Relaxed surfaces of Cs4AuI3 (P4/mmm)

Miller indices refer to the conventional cell with roughly a = 8.9 Å, c = 4.5 Å. A slab's termination, or an adsorbate's site, needn't be the most stable one. Unless it was free, the lattice is the bulk crystal's, which may come from another functional.

A (421) slab (6 Au, 24 Cs and 18 I atoms), relaxed in r2SCAN+rVV10:
48
Lattice="12.6466 0 0 -0.017 15.4854 0 0 0 25.6498" pbc="T T F"
I 0.028 4.924 8.136
Cs 0.003 1.009 8.238
I 6.297 12.583 8.193
Cs 6.302 1.071 8.259
I 12.617 12.593 8.255
Cs 6.133 8.616 8.39
Cs 0.146 8.766 8.418
Au 6.278 4.928 8.601
I 3.152 0.116 10.003
I 9.477 0.117 10.01
Cs 9.451 4.062 10.04
I 9.495 7.903 10.015
Cs 3.174 4.13 10.072
Cs 3.128 11.697 10.109
Cs 9.467 11.753 10.171
Au 3.095 7.938 10.296
I 6.325 2.525 11.901
I 12.623 2.535 11.902
Cs 0.006 6.477 11.909
Au 0.029 10.249 11.922
I 6.289 10.252 11.94
Cs 6.363 14.127 11.9
Cs 12.546 14.054 11.933
Cs 6.303 6.41 11.958
Cs 3.161 1.343 13.692
Cs 9.457 1.277 13.74
I 3.139 5.228 13.749
I 9.487 5.218 13.748
Cs 9.547 9.184 13.717
I 3.158 12.987 13.71
Au 9.417 12.99 13.728
Cs 3.084 9.112 13.75
Au 6.351 15.3 15.354
Cs 6.318 11.541 15.54
Cs 12.626 11.486 15.479
Cs 6.289 3.624 15.578
Cs 0.012 3.691 15.61
I 6.311 7.637 15.647
I 12.633 7.636 15.64
I 12.599 15.336 15.635
Au 3.186 2.825 17.049
Cs 9.3 14.473 17.232
Cs 3.313 14.622 17.26
Cs 3.162 6.682 17.391
Cs 9.461 6.744 17.412
I 9.477 10.646 17.395
I 9.436 2.829 17.514
I 3.15 10.655 17.457

A (111) slab (3 Au, 12 Cs and 9 I atoms), relaxed in r2SCAN+rVV10 with the first 8 atoms held:
24
Lattice="9.994 0 0 2.0031 9.7912 0 0 0 25.558" pbc="T T F"
I 5.988 0.809 11.842
Cs 8.933 3.322 11.842
I 1.992 5.704 11.842
Cs 5.045 8.086 11.842
Cs 8.933 7.291 13.618
Cs 3.042 2.483 13.716
Au 5.988 4.887 13.667
I 11.986 9.782 13.667
I 7.777 2.319 8.107
I 3.831 7.154 8.107
Cs 10.685 4.812 8.26
Cs 6.856 9.504 8.26
I 2.115 1.726 9.951
Cs 11.11 9.068 9.985
Cs 5.188 4.234 10.093
Au 8.12 6.627 10.163
Cs 6.882 1.547 15.484
Cs 2.895 6.432 15.484
I 9.887 4.01 15.555
I 5.91 8.883 15.555
Au 4.312 3.519 16.865
Cs 7.123 5.813 17.243
Cs 1.254 1.024 17.314
I 10.204 8.327 17.45

A (201) slab (4 Au, 16 Cs and 12 I atoms), relaxed in r2SCAN+rVV10:
32
Lattice="8.9365 0 0 0 12.6466 0 0 0 25.9499" pbc="T T F"
I 4.468 3.191 8.104
Cs 2.208 0.061 8.249
Cs 6.729 0.061 8.249
I 0 9.484 8.162
I 4.468 9.48 8.203
Cs 2.156 6.281 8.332
Cs 6.781 6.281 8.332
Au 0 3.243 8.577
I 0 0.006 11.398
I 4.468 0.002 11.369
Cs 2.213 3.214 11.371
Cs 6.724 3.214 11.371
Au 0 6.324 11.391
I 4.468 6.336 11.41
Cs 2.162 9.439 11.393
Cs 6.774 9.439 11.393
I 4.468 9.493 14.54
I 0 3.177 14.552
I 4.468 3.181 14.581
Cs 2.162 6.39 14.557
Cs 6.774 6.39 14.557
Au 0 9.505 14.559
Cs 2.213 12.616 14.578
Cs 6.724 12.616 14.578
Au 0 12.587 17.373
Cs 2.156 9.548 17.618
Cs 6.781 9.548 17.618
Cs 2.208 3.122 17.701
Cs 6.729 3.122 17.701
I 4.468 6.349 17.747
I 0 6.345 17.788
I 4.468 12.638 17.846

A (110) slab (2 Au, 8 Cs and 6 I atoms), relaxed in r2SCAN+rVV10 with the first 8 atoms held:
16
Lattice="4.4743 0 0 0 12.6381 0 0 0 25.9434" pbc="T T F"
I 0 3.16 11.35
Cs 2.237 6.319 11.265
I 0 9.479 11.35
Cs 2.237 0 11.434
Au 0 0 14.509
Cs 2.237 3.075 14.509
I 0 6.319 14.509
Cs 2.237 9.563 14.509
I 0 0 8.154
Cs 2.237 3.247 8.216
Cs 2.237 9.391 8.216
Au 0 6.319 8.377
Cs 2.237 0 17.491
Cs 2.237 6.319 17.642
I 0 3.127 17.684
I 0 9.511 17.684

A (211) slab (8 Au, 32 Cs and 24 I atoms), relaxed in r2SCAN+rVV10:
64
Lattice="12.6466 0 0 -6.3148 18.9586 0 0 0 28.3024" pbc="T T F"
I 9.445 9.598 8.127
Au -6.198 18.953 8.62
Cs -0.271 7.44 8.851
Cs 3.513 17.04 8.859
Cs 6.48 7.637 9.016
Cs -3.315 17.123 8.991
I 3.178 5.538 9.472
I 0.08 15.136 9.462
I 9.394 5.228 9.628
I 6.394 14.674 9.583
Cs 0.069 3.033 10.259
Cs -3.11 12.571 10.323
Cs 3.269 12.677 10.447
Cs 6.187 3.17 10.528
I 9.331 1.041 11.136
I 0.16 10.522 11.102
Au 3.296 1.016 11.393
Au 6.246 10.473 11.364
Cs 9.46 8.553 11.907
Cs 6.354 17.911 11.956
Cs 3.224 8.413 12.082
Cs -0.026 17.97 12.097
I -0.002 6.325 12.571
I -3.139 15.806 12.603
I 3.191 15.808 12.616
I 6.329 6.315 12.681
Cs -0.018 13.668 13.341
Cs 3.186 4.148 13.368
Cs 9.44 4.164 13.383
Cs 6.426 13.589 13.358
I 0.006 2.091 14.092
Au -3.093 11.572 14.091
Au 6.276 2.125 14.212
I 3.176 11.607 14.21
Cs 9.404 0.109 14.944
Cs -0.003 9.55 14.935
Cs 6.39 9.533 14.92
Cs 3.201 0.029 14.961
I 9.501 7.383 15.621
I 3.185 7.372 15.732
I 6.324 16.848 15.686
I 0.008 16.85 15.699
Cs -0.041 5.284 16.221
Cs -3.105 14.685 16.205
Cs 3.16 14.745 16.346
Cs 6.37 5.145 16.395
Au 9.583 3.224 16.939
Au -0.113 12.681 16.909
I 3.023 3.175 17.201
I 6.498 12.657 17.166
Cs -3.004 10.528 17.774
Cs -0.086 1.02 17.855
Cs 6.292 1.126 17.979
Cs 3.114 10.665 18.043
I 6.435 8.47 18.675
I 3.121 17.982 18.72
I 0.005 8.16 18.831
I -3.212 17.52 18.841
Cs 9.35 6.06 19.286
Cs 0.183 15.532 19.311
Cs 6.002 15.615 19.444
Cs 3.454 6.258 19.451
Au 3.066 13.703 19.682
I 6.385 4.099 20.176

A (221) slab (4 Au, 16 Cs and 12 I atoms), relaxed in r2SCAN+rVV10:
32
Lattice="12.6381 0 0 6.3191 10.9547 0 0 0 26.7036" pbc="T T F"
Cs 9.64 9.254 8.321
Cs 6.332 3.529 8.486
I 9.344 5.587 9.256
I 6.471 10.857 9.326
I 3.332 5.421 9.388
Au 6.048 0.24 9.655
Cs 9.64 1.734 10.645
Cs 12.823 7.216 10.666
Cs 3.021 1.947 10.871
Cs 6.22 7.347 10.938
Au 6.346 3.616 12.048
I 9.544 9.118 12.032
I 12.584 3.693 12.149
I 15.773 9.16 12.143
Cs 6.309 0.09 13.316
Cs 9.356 5.48 13.295
Cs 3.282 5.504 13.408
Cs 6.329 10.894 13.388
I 9.503 1.825 14.561
I 12.692 7.291 14.554
I 3.094 1.866 14.671
Au 6.292 7.368 14.655
Cs 6.418 3.638 15.765
Cs 9.617 9.037 15.833
Cs 12.453 3.768 16.038
Cs 15.636 9.25 16.058
Au 6.59 10.745 17.049
I 9.306 5.563 17.316
I 6.167 0.127 17.378
I 3.294 5.397 17.448
Cs 6.306 7.455 18.217
Cs 2.998 1.73 18.382

A (101) slab (3 Au, 12 Cs and 9 I atoms), relaxed in r2SCAN+rVV10 with the first 10 atoms held:
24
Lattice="8.9365 0 0 0 9.994 0 0 0 28.3825" pbc="T T F"
I 0 8.002 12.191
I 4.468 8.002 12.191
Cs 2.174 1.061 13.164
Cs 6.762 1.061 13.164
Au 0 4.006 14.191
I 4.468 4.006 14.191
Cs 2.174 6.952 15.218
Cs 6.762 6.952 15.218
I 0 0.011 16.192
I 4.468 0.011 16.192
I 4.468 6.48 8.245
Cs 2.221 9.281 9.311
Cs 6.715 9.281 9.311
I 4.468 2.05 10.149
Au 0 2.009 10.504
Cs 2.248 4.915 11.119
Cs 6.688 4.915 11.119
Cs 2.071 3.123 17.241
Cs 6.865 3.123 17.241
Au 0 6.062 17.858
I 4.468 5.892 18.277
Cs 2.112 8.693 19.066
Cs 6.824 8.693 19.066
I 0 1.604 20.152

A (210) slab (6 Au, 24 Cs and 18 I atoms), relaxed in r2SCAN+rVV10 with the first 20 atoms held:
48
Lattice="8.9485 0 0 0 19.9826 0 0 0 28.3696" pbc="T T F"
I 0 7.993 12.187
I 4.474 7.993 12.187
I 0 17.984 12.187
I 4.474 17.984 12.187
Cs 2.237 11.017 13.105
Cs 6.711 11.017 13.105
Cs 2.237 1.08 13.212
Cs 6.711 1.08 13.212
Au 0 3.997 14.185
Au 4.474 3.997 14.185
I 0 13.988 14.185
I 4.474 13.988 14.185
Cs 2.237 6.913 15.157
Cs 6.711 6.913 15.157
Cs 2.237 16.958 15.264
Cs 6.711 16.958 15.264
I 0 0 16.183
I 4.474 0 16.183
I 0 9.991 16.183
I 4.474 9.991 16.183
I 0 16.296 8.202
I 0 6.551 8.261
Cs 2.173 9.404 9.324
Cs 6.776 9.404 9.324
Cs 2.188 19.164 9.29
Cs 6.76 19.164 9.29
I 0 2.007 10.218
I 4.474 2.077 10.192
Au 0 11.949 10.447
Au 4.474 11.993 10.41
Cs 2.155 14.818 11.056
Cs 6.793 14.818 11.056
Cs 2.142 4.942 11.181
Cs 6.806 4.942 11.181
Cs 2.332 3.051 17.188
Cs 6.617 3.051 17.188
Cs 2.319 13.158 17.313
Cs 6.63 13.158 17.313
Au 4.474 16.026 17.922
Au 0 15.983 17.96
I 0 5.916 18.178
I 4.474 5.986 18.151
Cs 2.302 18.572 19.045
Cs 6.647 18.572 19.045
Cs 2.286 8.812 19.08
Cs 6.663 8.812 19.08
I 4.474 1.442 20.109
I 4.474 11.68 20.167

A (100) slab (4 Au, 16 Cs and 12 I atoms), relaxed in r2SCAN+rVV10:
32
Lattice="8.9365 0 0 0 8.9485 0 0 0 34.253" pbc="T T F"
I 4.468 4.474 8.374
Au 0 0 8.8
Cs 2.224 2.213 10.353
Cs 6.712 2.213 10.353
Cs 2.224 6.736 10.353
Cs 6.712 6.736 10.353
I 4.468 0 12.54
I 0 4.474 12.516
I 0 0 12.803
I 4.468 4.474 12.774
Cs 2.166 2.262 14.959
Cs 6.771 2.262 14.959
Cs 2.166 6.686 14.959
Cs 6.771 6.686 14.959
I 4.468 0 17.054
Au 0 4.474 17.087
Au 0 0 17.166
I 4.468 4.474 17.199
Cs 2.166 2.212 19.294
Cs 6.771 2.212 19.294
Cs 2.166 6.736 19.294
Cs 6.771 6.736 19.294
I 4.468 0 21.479
I 0 4.474 21.45
I 0 0 21.737
I 4.468 4.474 21.713
Cs 2.224 2.262 23.9
Cs 6.712 2.262 23.9
Cs 2.224 6.687 23.9
Cs 6.712 6.687 23.9
Au 0 4.474 25.453
I 4.468 0 25.879

A (221) slab (4 Au, 16 Cs and 12 I atoms), relaxed in r2SCAN+rVV10 with the first 12 atoms held:
32
Lattice="12.6381 0 0 6.3191 10.9547 0 0 0 26.8422" pbc="T T F"
Au 6.319 0.01 12.131
I 12.638 0.01 12.131
I 9.479 5.487 12.131
I 15.798 5.487 12.131
Cs 3.244 1.837 13.421
Cs 9.394 1.837 13.421
Cs 12.638 7.364 13.352
Cs 6.319 7.266 13.49
Au 6.319 3.665 14.712
I 12.638 3.665 14.712
I 9.479 9.142 14.712
I 15.798 9.142 14.712
Cs 0.024 0.004 8.371
Cs 9.657 5.603 8.404
I 9.584 1.931 9.297
I 6.506 7.378 9.32
I 3.098 1.775 9.377
Au 12.439 7.226 9.77
Cs 15.508 9.081 10.727
Cs 6.21 3.508 10.829
Cs 12.771 3.753 10.868
Cs 9.722 9.264 10.9
Cs 9.235 5.366 15.942
Cs 6.428 0.166 16.013
Cs 18.824 10.877 15.974
Cs 3.449 5.548 16.115
Au 6.518 7.403 17.073
I 3.055 1.743 17.546
I 9.54 1.899 17.466
I 12.451 7.252 17.522
Cs 9.3 9.026 18.438
Cs 12.615 3.671 18.471

A (101) slab (3 Au, 12 Cs and 9 I atoms), relaxed in r2SCAN+rVV10 with the first 10 atoms held:
24
Lattice="8.9365 0 0 0 9.994 0 0 0 28.3825" pbc="T T F"
Au 0 2.003 12.191
I 4.468 2.003 12.191
Cs 2.174 4.949 13.218
Cs 6.762 4.949 13.218
I 0 8.002 14.191
I 4.468 8.002 14.191
Cs 2.174 1.061 15.165
Cs 6.762 1.061 15.165
Au 0 4.006 16.192
I 4.468 4.006 16.192
I 4.468 0.376 8.208
Cs 2.228 3.137 9.329
Cs 6.708 3.137 9.329
I 4.468 5.944 10.241
I 0 6.031 10.177
Cs 2.297 8.946 11.073
Cs 6.639 8.946 11.073
Cs 2.19 7.041 17.122
Cs 6.747 7.041 17.122
I 0 9.941 18.204
I 4.468 9.854 18.216
Au 0 5.156 18.943
Cs 2.245 2.706 19.018
Cs 6.692 2.706 19.018

A (101) slab (6 Au, 24 Cs and 18 I atoms), relaxed in r2SCAN+rVV10 with the first 20 atoms held:
48
Lattice="8.9365 0 0 0 19.988 0 0 0 28.3825" pbc="T T F"
Au 0 2.003 12.191
I 4.468 2.003 12.191
Au 0 11.997 12.191
I 4.468 11.997 12.191
Cs 2.174 4.949 13.218
Cs 6.762 4.949 13.218
Cs 2.174 14.943 13.218
Cs 6.762 14.943 13.218
I 0 8.002 14.191
I 4.468 8.002 14.191
I 0 17.996 14.191
I 4.468 17.996 14.191
Cs 2.174 1.061 15.165
Cs 6.762 1.061 15.165
Cs 2.174 11.055 15.165
Cs 6.762 11.055 15.165
Au 0 4.006 16.192
I 4.468 4.006 16.192
Au 0 14 16.192
I 4.468 14 16.192
I 4.468 0.372 8.192
Cs 2.237 3.121 9.342
Cs 6.699 3.121 9.342
Cs 2.224 13.306 9.349
Cs 6.712 13.306 9.349
Au 0 10.831 9.49
I 0 5.971 10.187
I 4.468 6.003 10.15
I 0 16.117 10.154
I 4.468 16.056 10.278
Cs 2.28 18.998 11.121
Cs 6.656 18.998 11.121
Cs 2.212 8.893 11.211
Cs 6.725 8.893 11.211
Cs 2.212 7.11 17.171
Cs 6.725 7.11 17.171
Cs 2.28 16.993 17.262
Cs 6.656 16.993 17.262
I 4.468 19.935 18.104
I 0 10.032 18.195
I 4.468 10.001 18.232
I 0 19.874 18.229
Au 0 5.172 18.893
Cs 2.224 2.698 19.034
Cs 6.712 2.698 19.034
Cs 2.237 12.882 19.04
Cs 6.699 12.882 19.04
I 4.468 15.631 20.19

A (210) slab (6 Au, 24 Cs and 18 I atoms), relaxed in r2SCAN+rVV10 with the first 20 atoms held:
48
Lattice="8.9485 0 0 0 19.9826 0 0 0 28.3696" pbc="T T F"
I 0 1.998 12.187
I 4.474 1.998 12.187
Au 0 11.99 12.187
Au 4.474 11.99 12.187
Cs 2.237 14.906 13.159
Cs 6.711 14.906 13.159
Cs 2.237 4.969 13.266
Cs 6.711 4.969 13.266
I 0 7.993 14.185
I 4.474 7.993 14.185
I 0 17.984 14.185
I 4.474 17.984 14.185
Cs 2.237 11.017 15.103
Cs 6.711 11.017 15.103
Cs 2.237 1.08 15.211
Cs 6.711 1.08 15.211
Au 0 3.997 16.183
Au 4.474 3.997 16.183
I 0 13.988 16.183
I 4.474 13.988 16.183
I 0 10.34 8.311
Au 0 0.515 8.595
Cs 2.171 3.173 9.265
Cs 6.777 3.173 9.265
Cs 2.223 13.055 9.452
Cs 6.725 13.055 9.452
I 4.474 6.046 10.196
I 0 15.897 10.185
I 4.474 15.984 10.159
I 0 5.987 10.262
Cs 2.17 8.974 11.137
Cs 6.779 8.974 11.137
Cs 2.138 18.902 11.071
Cs 6.81 18.902 11.071
Cs 2.305 7.012 17.233
Cs 6.644 7.012 17.233
Cs 2.336 17.066 17.299
Cs 6.613 17.066 17.299
I 4.474 9.999 18.107
I 0 0.002 18.21
I 4.474 0.089 18.185
I 0 9.941 18.174
Cs 2.251 2.931 18.917
Cs 6.697 2.931 18.917
Cs 2.303 12.813 19.104
Cs 6.646 12.813 19.104
Au 4.474 15.471 19.775
I 4.474 5.646 20.058

A (111) slab (3 Au, 12 Cs and 9 I atoms), relaxed in r2SCAN+rVV10 with the first 12 atoms held:
24
Lattice="9.994 0 0 2.0031 9.7912 0 0 0 27.3347" pbc="T T F"
I 5.988 0.809 11.842
Cs 8.933 3.322 11.842
I 1.992 5.704 11.842
Cs 5.045 8.086 11.842
Cs 8.933 7.291 13.618
Cs 3.042 2.483 13.716
Au 5.988 4.887 13.667
I 11.986 9.782 13.667
Cs 6.93 1.687 15.493
I 9.983 4.069 15.493
Cs 3.042 6.451 15.493
I 5.988 8.965 15.493
I 3.668 7.035 8.111
Cs 10.699 4.909 8.245
I 1.778 1.732 9.89
Cs 10.959 8.884 10.035
Cs 4.968 4.12 10.098
Au 8.022 6.278 10.239
Au 4.015 3.394 17.028
Cs 6.883 5.84 17.237
Cs 1.231 0.678 17.367
I 10.045 8.178 17.372
Cs 1.547 5.116 18.993
I 4.252 7.425 19.296

A (100) slab (4 Au, 16 Cs and 12 I atoms), relaxed in r2SCAN+rVV10:
32
Lattice="8.9365 0 0 0 8.9485 0 0 0 34.253" pbc="T T F"
I 4.468 0 8.513
I 0 4.474 8.558
Cs 2.158 2.176 10.488
Cs 6.779 2.176 10.488
Cs 2.158 6.773 10.488
Cs 6.779 6.773 10.488
I 4.468 4.474 12.497
Au 0 0 12.57
I 4.468 0 12.805
Au 0 4.474 12.762
Cs 2.175 2.272 14.834
Cs 6.762 2.272 14.834
Cs 2.175 6.676 14.834
Cs 6.762 6.676 14.834
I 0 0 17.05
I 4.468 4.474 17.069
I 4.468 0 17.184
I 0 4.474 17.203
Cs 2.175 2.202 19.419
Cs 6.762 2.202 19.419
Cs 2.175 6.747 19.419
Cs 6.762 6.747 19.419
I 4.468 4.474 21.448
Au 0 0 21.491
Au 0 4.474 21.683
I 4.468 0 21.756
Cs 2.158 2.299 23.765
Cs 6.779 2.299 23.765
Cs 2.158 6.65 23.765
Cs 6.779 6.65 23.765
I 0 0 25.695
I 4.468 4.474 25.74

A (110) slab (3 Au, 12 Cs and 9 I atoms), relaxed in r2SCAN+rVV10 with the first 8 atoms held:
24
Lattice="4.4743 0 0 0 12.6381 0 0 0 32.2625" pbc="T T F"
Au 0 0 14.509
Cs 2.237 3.075 14.509
I 0 6.319 14.509
Cs 2.237 9.563 14.509
Cs 2.237 0 17.584
I 0 3.16 17.669
I 0 9.479 17.669
Cs 2.237 6.319 17.753
I 0 0 8.13
Cs 2.237 3.26 8.215
Cs 2.237 9.378 8.215
Au 0 6.319 8.416
I 0 3.145 11.335
Cs 2.237 6.319 11.323
I 0 9.493 11.335
Cs 2.237 0 11.401
I 0 0 20.8
Cs 2.237 3.249 20.849
Au 0 6.319 20.806
Cs 2.237 9.389 20.849
Cs 2.237 6.319 23.803
Cs 2.237 0 23.948
I 0 3.19 24.013
I 0 9.448 24.013

A (201) slab (6 Au, 24 Cs and 18 I atoms), relaxed in r2SCAN+rVV10 with the first 16 atoms held:
48
Lattice="8.9365 0 0 0 12.6466 0 0 0 32.2732" pbc="T T F"
Cs 2.174 6.378 14.513
Cs 6.762 6.378 14.513
I 0 3.174 14.556
I 4.468 3.174 14.556
Au 0 9.498 14.556
I 4.468 9.498 14.556
Cs 2.174 12.617 14.598
Cs 6.762 12.617 14.598
Au 0 0.017 17.717
I 4.468 0.017 17.717
I 0 6.34 17.717
I 4.468 6.34 17.717
Cs 2.174 9.544 17.675
Cs 6.762 9.544 17.675
Cs 2.174 3.136 17.76
Cs 6.762 3.136 17.76
I 4.468 3.189 8.097
I 0 9.488 8.173
I 4.468 9.485 8.205
Cs 2.21 0.057 8.275
Cs 6.727 0.057 8.275
Cs 2.155 6.29 8.332
Cs 6.781 6.29 8.332
Au 0 3.249 8.571
I 0 0.003 11.4
I 4.468 0.004 11.397
Cs 2.213 3.21 11.379
Cs 6.724 3.21 11.379
Au 0 6.321 11.387
I 4.468 6.337 11.383
Cs 2.164 9.444 11.409
Cs 6.772 9.444 11.409
Cs 2.164 0.07 20.864
Cs 6.772 0.07 20.864
Au 0 3.193 20.886
I 4.468 3.178 20.891
Cs 2.213 6.305 20.894
Cs 6.724 6.305 20.894
I 0 9.512 20.873
I 4.468 9.51 20.876
Au 0 6.266 23.702
Cs 2.155 3.225 23.941
Cs 6.781 3.225 23.941
Cs 2.21 9.457 23.998
Cs 6.727 9.457 23.998
I 0 0.026 24.1
I 4.468 0.03 24.068
I 4.468 6.326 24.176
